Relaxed structures from a DFT study of Ti on Si's site at the 30° Shockley partial in Si (Fd-3m)

They can include metastable forms and reference structures, such as a clean host or a free molecule. Learned potentials proposed many of the starting structures, and made any amorphous part.

The defect in the perfect supercell (Si575Ti, charge +2), relaxed in r2SCAN:
576
Lattice="20.0042 -18.8602 0 20.0042 18.8602 0 0 0 15.3993" pbc="T T T"
Si 20.004 -16.502 0.001
Si 22.227 -15.716 0
Si 15.557 -13.362 0
Si 22.222 -13.359 0
Si 17.78 -12.575 0
Si 24.445 -12.572 0.002
Si 11.114 -10.218 -0.001
Si 17.777 -10.216 0
Si 24.436 -10.216 0
Si 13.336 -9.431 0
Si 19.999 -9.429 0.001
Si 26.656 -9.417 0.018
Si 13.335 -7.072 0
Si 19.997 -7.071 0
Si 26.649 -7.063 0.004
Si 8.893 -6.287 0
Si 15.556 -6.286 0
Si 22.218 -6.284 0.001
Si 28.873 -6.289 0.01
Si 8.893 -3.928 0
Si 15.556 -3.927 0
Si 22.219 -3.927 0
Si 28.87 -3.931 0.001
Si 35.58 -3.93 0.018
Si 31.104 -3.187 0.019
Si 4.452 -3.141 0
Si 11.114 -3.142 0
Si 17.778 -3.14 0
Si 24.44 -3.14 0.001
Si 4.449 -0.783 0
Si 11.114 -0.783 0
Si 17.779 -0.782 0
Si 24.443 -0.784 0
Si 37.791 -0.785 0.004
Si 0.006 0.002 0
Si 6.672 0.003 0
Si 13.336 0.001 0
Si 20.002 0.002 0
Si 26.666 0.001 0.001
Si 33.343 -0.014 0.004
Si 6.668 2.363 0.001
Si 13.337 2.36 0.001
Si 20.005 2.359 0
Si 26.669 2.358 0
Si 33.34 2.353 -0.001
Si 8.893 3.147 0
Si 22.227 3.145 0
Si 28.893 3.137 0
Si 35.563 3.138 0.001
Si 8.886 5.51 0.004
Si 15.566 5.51 0
Si 22.23 5.502 0
Si 28.896 5.497 -0.001
Si 17.789 6.289 -0.001
Si 24.452 6.288 0
Si 31.118 6.282 0
Si 17.791 8.644 -0.001
Si 24.453 8.645 0
Si 11.107 8.652 0.01
Si 20.013 9.435 -0.001
Si 26.676 9.429 0
Si 20.014 11.791 0.001
Si 26.676 11.787 0
Si 15.58 12.572 0.008
Si 22.236 12.577 0
Si 22.233 14.934 0.001
Si 17.797 15.719 0.002
Si 13.368 9.431 0.053
Si 18.894 -15.715 1.926
Si 18.891 -13.358 1.925
Si 25.556 -13.359 1.926
Si 14.447 -12.576 1.925
Si 21.113 -12.572 1.926
Si 14.446 -10.217 1.924
Si 21.11 -10.215 1.925
Si 27.778 -10.216 1.929
Si 10.004 -9.432 1.924
Si 16.668 -9.43 1.925
Si 23.331 -9.427 1.928
Si 29.997 -9.414 1.935
Si 10.004 -7.073 1.924
Si 16.666 -7.071 1.925
Si 23.326 -7.07 1.927
Si 30.002 -7.06 1.929
Si 12.225 -6.286 1.924
Si 18.887 -6.284 1.925
Si 25.546 -6.282 1.932
Si 32.227 -6.289 1.94
Si 5.561 -3.929 1.925
Si 12.224 -3.928 1.925
Si 18.888 -3.926 1.925
Si 25.549 -3.926 1.927
Si 32.24 -3.931 1.944
Si 7.782 -3.142 1.925
Si 14.446 -3.142 1.925
Si 21.11 -3.141 1.925
Si 27.771 -3.142 1.932
Si 34.458 -3.14 1.932
Si 1.116 -0.783 1.926
Si 7.781 -0.784 1.925
Si 14.447 -0.783 1.925
Si 21.112 -0.784 1.925
Si 27.777 -0.786 1.925
Si 34.458 -0.784 1.931
Si 3.338 0.002 1.925
Si 10.003 0.002 1.924
Si 16.668 0.004 1.924
Si 23.334 0.002 1.926
Si 30.004 -0.016 1.926
Si 36.68 0.002 1.927
Si 30.01 2.349 1.919
Si 3.334 2.359 1.925
Si 10.001 2.361 1.926
Si 16.671 2.364 1.924
Si 23.337 2.359 1.925
Si 36.676 2.359 1.927
Si 5.556 3.145 1.926
Si 12.222 3.148 1.922
Si 18.894 3.145 1.925
Si 25.559 3.144 1.925
Si 32.23 3.137 1.925
Si 12.223 5.51 1.929
Si 18.898 5.502 1.926
Si 25.562 5.501 1.925
Si 32.23 5.498 1.924
Si 7.774 6.288 1.929
Si 14.447 6.283 1.922
Si 21.12 6.289 1.925
Si 27.785 6.284 1.924
Si 21.121 8.645 1.924
Si 27.786 8.642 1.924
Si 16.695 9.445 1.925
Si 23.343 9.432 1.924
Si 16.688 11.798 1.936
Si 23.344 11.789 1.925
Si 18.91 12.579 1.928
Si 25.567 12.574 1.925
Si 18.904 14.935 1.929
Si 21.125 15.721 1.926
Si 14.482 8.643 1.979
Si 22.224 -13.358 3.85
Si 11.114 -10.218 3.849
Si 17.779 -10.215 3.85
Si 24.445 -10.215 3.85
Si 13.336 -9.431 3.85
Si 13.335 -7.072 3.849
Si 8.894 -6.287 3.849
Si 15.556 -6.285 3.85
Si 8.893 -3.929 3.85
Si 15.556 -3.926 3.85
Si 11.114 -3.142 3.849
Si 17.777 -3.139 3.85
Si 4.448 -0.785 3.85
Si 11.113 -0.784 3.85
Si 17.779 -0.78 3.849
Si 24.445 -0.783 3.85
Si 6.67 0.001 3.85
Si 13.334 0.004 3.848
Si 20.002 0.003 3.85
Si 13.335 2.363 3.849
Si 20.004 2.36 3.85
Si 26.671 2.358 3.849
Si 15.557 3.147 3.847
Si 22.227 3.145 3.85
Si 28.896 3.135 3.847
Si 22.23 5.502 3.85
Si 28.898 5.495 3.847
Si 17.786 6.289 3.85
Si 24.452 6.287 3.85
Si 31.119 6.284 3.849
Si 24.453 8.644 3.849
Si 20.013 9.434 3.85
Si 26.676 9.427 3.85
Si 26.677 11.786 3.85
Si 20.005 -16.5 3.85
Si 22.228 -15.715 3.85
Si 15.559 -13.358 3.85
Si 17.781 -12.572 3.85
Si 24.446 -12.571 3.851
Si 20.001 -9.427 3.851
Si 26.667 -9.425 3.852
Si 19.997 -7.07 3.851
Si 26.665 -7.069 3.851
Si 22.218 -6.283 3.852
Si 28.886 -6.281 3.854
Si 22.22 -3.927 3.85
Si 28.89 -3.926 3.852
Si 35.572 -3.924 3.855
Si 4.451 -3.142 3.85
Si 24.441 -3.139 3.852
Si 31.112 -3.14 3.857
Si 31.12 -0.785 3.852
Si 37.791 -0.782 3.851
Si 0.005 0.003 3.85
Si 26.668 0.001 3.851
Si 33.341 0.002 3.852
Si 6.667 2.358 3.85
Si 33.342 2.359 3.851
Si 8.889 3.144 3.851
Si 35.564 3.145 3.85
Si 8.887 5.501 3.852
Si 15.564 5.506 3.853
Si 11.108 6.289 3.853
Si 11.11 8.644 3.853
Si 17.791 8.645 3.855
Si 13.325 9.446 3.866
Si 13.344 11.799 3.86
Si 20.016 11.79 3.853
Si 15.566 12.581 3.854
Si 22.237 12.576 3.851
Si 22.233 14.933 3.851
Si 17.79 15.722 3.851
Si 18.894 -15.714 5.775
Si 18.892 -13.357 5.775
Si 25.557 -13.359 5.774
Si 14.448 -12.573 5.775
Si 21.114 -12.571 5.775
Si 14.447 -10.215 5.775
Si 21.113 -10.214 5.775
Si 27.778 -10.215 5.774
Si 10.004 -9.432 5.775
Si 16.668 -9.428 5.775
Si 23.335 -9.427 5.775
Si 29.998 -9.423 5.775
Si 10.004 -7.074 5.775
Si 16.666 -7.071 5.775
Si 23.332 -7.07 5.774
Si 30.003 -7.068 5.774
Si 12.225 -6.286 5.775
Si 18.887 -6.283 5.774
Si 25.553 -6.283 5.775
Si 32.224 -6.279 5.775
Si 5.561 -3.929 5.775
Si 12.224 -3.927 5.775
Si 18.888 -3.925 5.774
Si 25.555 -3.926 5.774
Si 32.233 -3.925 5.775
Si 7.783 -3.143 5.775
Si 14.445 -3.14 5.774
Si 21.11 -3.14 5.774
Si 27.776 -3.139 5.774
Si 34.454 -3.138 5.775
Si 1.115 -0.783 5.775
Si 7.78 -0.785 5.775
Si 14.445 -0.78 5.775
Si 21.112 -0.783 5.775
Si 27.781 -0.784 5.774
Si 34.456 -0.782 5.775
Si 3.337 0.002 5.775
Si 10.002 0.001 5.775
Si 16.667 0.005 5.774
Si 23.335 0.003 5.775
Si 30.003 0.001 5.774
Si 36.678 0.004 5.775
Si 3.334 2.359 5.775
Si 10.001 2.358 5.775
Si 16.67 2.364 5.775
Si 23.338 2.359 5.775
Si 30.008 2.357 5.775
Si 36.676 2.36 5.775
Si 5.556 3.144 5.775
Si 12.222 3.145 5.775
Si 18.893 3.146 5.775
Si 25.561 3.144 5.775
Si 32.229 3.144 5.775
Si 12.224 5.501 5.774
Si 18.897 5.502 5.775
Si 25.563 5.5 5.775
Si 32.23 5.501 5.775
Si 7.775 6.289 5.774
Si 14.445 6.289 5.775
Si 21.119 6.289 5.775
Si 27.787 6.279 5.775
Si 14.458 8.644 5.775
Si 21.121 8.645 5.775
Si 27.787 8.639 5.775
Si 16.676 9.437 5.775
Si 23.344 9.431 5.775
Si 16.68 11.793 5.775
Si 23.346 11.788 5.775
Si 18.903 12.578 5.775
Si 25.568 12.573 5.775
Si 18.901 14.935 5.775
Si 21.123 15.72 5.775
Si 20.005 -16.5 7.699
Si 22.228 -15.715 7.699
Si 15.559 -13.358 7.699
Si 22.224 -13.358 7.699
Si 17.781 -12.572 7.699
Si 24.447 -12.571 7.698
Si 11.114 -10.218 7.7
Si 17.779 -10.214 7.699
Si 24.445 -10.215 7.699
Si 13.336 -9.43 7.7
Si 20.001 -9.427 7.699
Si 26.667 -9.425 7.697
Si 13.335 -7.072 7.7
Si 19.997 -7.07 7.699
Si 26.665 -7.069 7.698
Si 8.894 -6.287 7.7
Si 15.556 -6.285 7.699
Si 22.218 -6.283 7.697
Si 28.886 -6.281 7.695
Si 8.893 -3.929 7.7
Si 15.556 -3.926 7.699
Si 22.22 -3.926 7.699
Si 28.89 -3.926 7.697
Si 35.572 -3.924 7.694
Si 4.451 -3.142 7.699
Si 11.114 -3.142 7.7
Si 17.777 -3.139 7.699
Si 24.441 -3.139 7.697
Si 31.112 -3.14 7.692
Si 4.448 -0.785 7.699
Si 11.113 -0.783 7.7
Si 17.779 -0.78 7.7
Si 24.445 -0.783 7.699
Si 31.12 -0.785 7.697
Si 37.791 -0.782 7.698
Si 0.005 0.003 7.699
Si 6.67 0.001 7.699
Si 13.334 0.004 7.701
Si 20.002 0.003 7.699
Si 26.668 0.001 7.698
Si 33.342 0.002 7.697
Si 6.667 2.358 7.699
Si 13.335 2.363 7.7
Si 20.004 2.36 7.7
Si 26.671 2.358 7.7
Si 33.343 2.359 7.699
Si 8.889 3.144 7.699
Si 15.557 3.147 7.702
Si 22.227 3.145 7.699
Si 28.896 3.135 7.702
Si 35.565 3.145 7.699
Si 8.887 5.501 7.697
Si 15.564 5.506 7.696
Si 22.23 5.502 7.7
Si 28.898 5.495 7.703
Si 11.108 6.289 7.696
Si 17.786 6.289 7.7
Si 24.452 6.287 7.7
Si 31.119 6.284 7.7
Si 11.11 8.644 7.696
Si 17.792 8.645 7.694
Si 24.453 8.644 7.7
Si 13.325 9.446 7.684
Si 20.013 9.435 7.699
Si 26.676 9.428 7.699
Si 13.344 11.799 7.689
Si 20.016 11.791 7.697
Si 26.677 11.786 7.7
Si 15.566 12.581 7.696
Si 22.237 12.576 7.699
Si 22.233 14.933 7.699
Si 17.79 15.722 7.698
Si 18.895 -15.715 9.624
Si 18.891 -13.358 9.624
Si 25.556 -13.359 9.623
Si 14.447 -12.576 9.625
Si 21.113 -12.572 9.624
Si 14.446 -10.217 9.625
Si 21.11 -10.215 9.624
Si 27.779 -10.216 9.62
Si 10.004 -9.432 9.625
Si 16.668 -9.429 9.624
Si 23.331 -9.426 9.621
Si 29.998 -9.414 9.614
Si 10.004 -7.073 9.625
Si 16.666 -7.071 9.624
Si 23.326 -7.07 9.622
Si 30.002 -7.06 9.62
Si 12.225 -6.286 9.625
Si 18.888 -6.284 9.624
Si 25.546 -6.281 9.617
Si 32.228 -6.288 9.609
Si 5.561 -3.928 9.624
Si 12.225 -3.928 9.625
Si 18.888 -3.926 9.624
Si 25.549 -3.926 9.622
Si 32.24 -3.93 9.606
Si 7.783 -3.142 9.625
Si 14.446 -3.141 9.624
Si 21.11 -3.14 9.623
Si 27.771 -3.141 9.617
Si 34.458 -3.14 9.618
Si 1.116 -0.783 9.623
Si 7.781 -0.784 9.624
Si 14.447 -0.783 9.624
Si 21.112 -0.783 9.624
Si 27.777 -0.785 9.624
Si 34.458 -0.784 9.618
Si 3.338 0.002 9.624
Si 10.003 0.002 9.625
Si 16.668 0.005 9.626
Si 23.334 0.003 9.624
Si 30.004 -0.016 9.624
Si 36.68 0.002 9.623
Si 30.01 2.349 9.631
Si 3.334 2.359 9.624
Si 10.001 2.361 9.623
Si 16.671 2.364 9.626
Si 23.337 2.359 9.624
Si 36.676 2.359 9.623
Si 5.556 3.145 9.623
Si 12.223 3.148 9.627
Si 18.894 3.146 9.625
Si 25.559 3.144 9.624
Si 32.23 3.138 9.624
Si 12.223 5.51 9.62
Si 18.898 5.502 9.624
Si 25.562 5.501 9.625
Si 32.23 5.498 9.626
Si 7.775 6.289 9.62
Si 14.447 6.283 9.627
Si 21.12 6.289 9.625
Si 27.785 6.284 9.625
Si 14.483 8.643 9.57
Si 21.121 8.646 9.625
Si 27.786 8.642 9.625
Si 16.696 9.445 9.624
Si 23.343 9.432 9.625
Si 16.688 11.798 9.613
Si 23.344 11.789 9.624
Si 18.91 12.579 9.621
Si 25.567 12.574 9.624
Si 18.904 14.935 9.62
Si 21.125 15.721 9.624
Si 20.004 -16.502 11.549
Si 22.228 -15.715 11.549
Si 15.557 -13.362 11.55
Si 22.222 -13.359 11.549
Si 17.78 -12.575 11.549
Si 24.446 -12.572 11.547
Si 11.114 -10.218 11.55
Si 17.777 -10.216 11.549
Si 24.436 -10.216 11.549
Si 13.336 -9.431 11.549
Si 19.999 -9.429 11.549
Si 26.656 -9.416 11.53
Si 13.335 -7.072 11.549
Si 19.997 -7.071 11.549
Si 26.649 -7.063 11.545
Si 8.893 -6.287 11.549
Si 15.556 -6.286 11.549
Si 22.218 -6.284 11.548
Si 28.873 -6.289 11.539
Si 8.893 -3.928 11.549
Si 15.556 -3.927 11.549
Si 22.219 -3.927 11.549
Si 28.87 -3.931 11.547
Si 35.58 -3.93 11.531
Si 31.104 -3.188 11.53
Si 4.452 -3.141 11.549
Si 11.114 -3.142 11.549
Si 17.778 -3.14 11.549
Si 24.441 -3.14 11.547
Si 4.449 -0.782 11.549
Si 11.114 -0.783 11.549
Si 17.78 -0.782 11.549
Si 24.444 -0.783 11.549
Si 37.792 -0.785 11.546
Si 0.006 0.002 11.549
Si 6.672 0.003 11.549
Si 13.336 0.001 11.549
Si 20.002 0.002 11.549
Si 26.666 0.001 11.548
Si 33.343 -0.014 11.546
Si 6.669 2.363 11.549
Si 13.337 2.36 11.548
Si 20.005 2.359 11.549
Si 26.669 2.358 11.549
Si 8.893 3.147 11.549
Si 22.227 3.145 11.549
Si 28.893 3.137 11.55
Si 35.564 3.138 11.549
Si 8.886 5.51 11.545
Si 15.566 5.51 11.549
Si 22.23 5.502 11.549
Si 17.789 6.289 11.55
Si 24.452 6.288 11.549
Si 31.118 6.283 11.55
Si 24.453 8.645 11.549
Si 11.107 8.652 11.539
Si 13.368 9.431 11.496
Si 26.676 9.429 11.549
Si 20.014 11.792 11.549
Si 26.676 11.787 11.549
Si 15.58 12.572 11.541
Si 22.236 12.577 11.549
Si 22.234 14.934 11.549
Si 17.797 15.719 11.547
Si 31.123 -0.795 11.559
Si 33.341 2.353 11.55
Si 15.557 3.148 11.552
Si 28.896 5.497 11.55
Si 11.116 6.284 11.556
Si 17.791 8.645 11.55
Si 20.013 9.435 11.551
Si 13.333 11.897 11.563
Si 18.891 -15.723 13.474
Si 18.887 -13.363 13.474
Si 25.552 -13.355 13.474
Si 14.447 -12.577 13.474
Si 21.111 -12.575 13.474
Si 14.446 -10.217 13.474
Si 21.107 -10.217 13.474
Si 27.716 -10.217 13.474
Si 10.003 -9.432 13.474
Si 16.668 -9.43 13.474
Si 23.33 -9.427 13.474
Si 29.942 -9.43 13.474
Si 10.003 -7.073 13.474
Si 16.666 -7.072 13.474
Si 23.325 -7.07 13.474
Si 30.015 -6.963 13.474
Si 12.225 -6.287 13.474
Si 18.887 -6.285 13.474
Si 25.547 -6.282 13.474
Si 5.561 -3.928 13.474
Si 12.225 -3.928 13.474
Si 18.888 -3.927 13.474
Si 25.547 -3.926 13.474
Si 32.23 -3.827 13.474
Si 34.476 -3.187 13.474
Si 7.782 -3.142 13.474
Si 14.446 -3.142 13.474
Si 21.11 -3.141 13.474
Si 27.77 -3.141 13.474
Si 1.116 -0.782 13.474
Si 7.78 -0.784 13.474
Si 14.447 -0.783 13.474
Si 21.112 -0.784 13.474
Si 27.773 -0.785 13.474
Si 34.443 -0.794 13.474
Si 3.34 0.003 13.474
Si 10.002 0.001 13.474
Si 16.668 0.003 13.474
Si 23.334 0.002 13.474
Si 30 -0.015 13.474
Si 36.678 -0.015 13.474
Si 36.668 2.35 13.474
Si 3.334 2.361 13.474
Si 10 2.36 13.474
Si 16.672 2.362 13.474
Si 23.337 2.359 13.474
Si 30.006 2.352 13.474
Si 5.559 3.146 13.474
Si 12.224 3.136 13.474
Si 18.895 3.145 13.474
Si 25.559 3.144 13.474
Si 32.229 3.135 13.474
Si 12.225 5.495 13.474
Si 18.899 5.502 13.474
Si 25.562 5.501 13.474
Si 32.229 5.497 13.474
Si 7.779 6.283 13.474
Si 14.44 6.285 13.474
Si 21.12 6.289 13.474
Si 27.785 6.284 13.474
Si 21.122 8.646 13.474
Si 27.786 8.642 13.474
Si 14.462 8.652 13.474
Si 16.686 9.446 13.474
Si 23.344 9.432 13.474
Ti 12.222 10.737 13.475
Si 16.682 11.801 13.474
Si 23.345 11.789 13.474
Si 18.907 12.579 13.474
Si 25.567 12.574 13.474
Si 18.903 14.935 13.474
Si 21.125 15.721 13.474
Si 31.123 -0.795 15.39
Si 15.557 3.148 15.397
Si 11.116 6.284 15.392
Si 13.333 11.898 15.385
